Relaxed crystal structures

BaMoO3 (Pm-3m), relaxed in r2SCAN+rVV10:
{"group": "Pm-3m", "cell": {"a": 4.042}, "sites": [["Ba", "1a", 0, 0, 0], ["Mo", "1b", 0.5, 0.5, 0.5], ["O", "3c", 0, 0.5, 0.5]]}

BaNbO3 (Pm-3m), relaxed in r2SCAN+rVV10:
{"group": "Pm-3m", "cell": {"a": 4.089}, "sites": [["Ba", "1a", 0, 0, 0], ["Nb", "1b", 0.5, 0.5, 0.5], ["O", "3c", 0, 0.5, 0.5]]}

BaTaO3 (Pm-3m), relaxed in r2SCAN+rVV10:
{"group": "Pm-3m", "cell": {"a": 4.08}, "sites": [["Ba", "1a", 0, 0, 0], ["Ta", "1b", 0.5, 0.5, 0.5], ["O", "3c", 0, 0.5, 0.5]]}

BaWO3 (Pm-3m), relaxed in r2SCAN+rVV10:
{"group": "Pm-3m", "cell": {"a": 4.04}, "sites": [["Ba", "1a", 0, 0, 0], ["W", "1b", 0.5, 0.5, 0.5], ["O", "3c", 0, 0.5, 0.5]]}

Ba2Nb5O9 (P4/mmm), relaxed in r2SCAN+rVV10:
{"group": "P4/mmm", "cell": {"a": 4.169, "c": 12.203}, "sites": [["Ba", "2h", 0.5, 0.5, 0.1682], ["Nb", "1a", 0, 0, 0], ["Nb", "2g", 0, 0, 0.3369], ["Nb", "2e", 0, 0.5, 0.5], ["O", "2f", 0, 0.5, 0], ["O", "2g", 0, 0, 0.1609], ["O", "4i", 0, 0.5, 0.3268], ["O", "1d", 0.5, 0.5, 0.5]]}

BaMo2O6 (Fm-3m), relaxed in r2SCAN+rVV10:
{"group": "Fm-3m", "cell": {"a": 7.816}, "sites": [["Ba", "4a", 0, 0, 0], ["Mo", "8c", 0.25, 0.25, 0.25], ["O", "24d", 0, 0.25, 0.25]]}

Ba3Mo4O12 (Im-3m), relaxed in r2SCAN+rVV10:
{"group": "Im-3m", "cell": {"a": 7.956}, "sites": [["Ba", "6b", 0, 0.5, 0.5], ["Mo", "8c", 0.25, 0.25, 0.25], ["O", "24h", 0, 0.2524, 0.2524]]}

Ba3Nb4O12 (Im-3m), relaxed in r2SCAN+rVV10:
{"group": "Im-3m", "cell": {"a": 8.084}, "sites": [["Ba", "6b", 0, 0.5, 0.5], ["Nb", "8c", 0.25, 0.25, 0.25], ["O", "24h", 0, 0.254, 0.254]]}

BaNbO3 (P63/mmc), relaxed in r2SCAN+rVV10:
{"group": "P6_3/mmc", "cell": {"a": 5.885, "c": 14.041}, "sites": [["Ba", "2b", 0, 0, 0.25], ["Ba", "4f", "1/3", "2/3", 0.0971], ["Nb", "2a", 0, 0, 0], ["Nb", "4f", "1/3", "2/3", 0.8408], ["O", "6h", 0.505, 0.01, 0.25], ["O", "12k", 0.8355, 0.671, 0.0814]]}

BaNbO3 (R-3m), relaxed in r2SCAN+rVV10:
{"group": "R-3m", "cell": {"a": 5.522, "c": 16.965}, "sites": [["Ba", "6c", 0, 0, 0.1227], ["Nb", "6c", 0, 0, 0.3371], ["O", "18h", 0.1637, 0.8363, 0.2583]]}

BaZrO3 (R-3), no spin, relaxed in r2SCAN+rVV10:
{"group": "R-3", "cell": {"a": 5.754, "c": 16.938}, "sites": [["Ba", "6c", 0, 0, 0.3707], ["Zr", "6c", 0, 0, 0.1569], ["O", "18f", 0.3215, 0.0791, 0.2383]]}
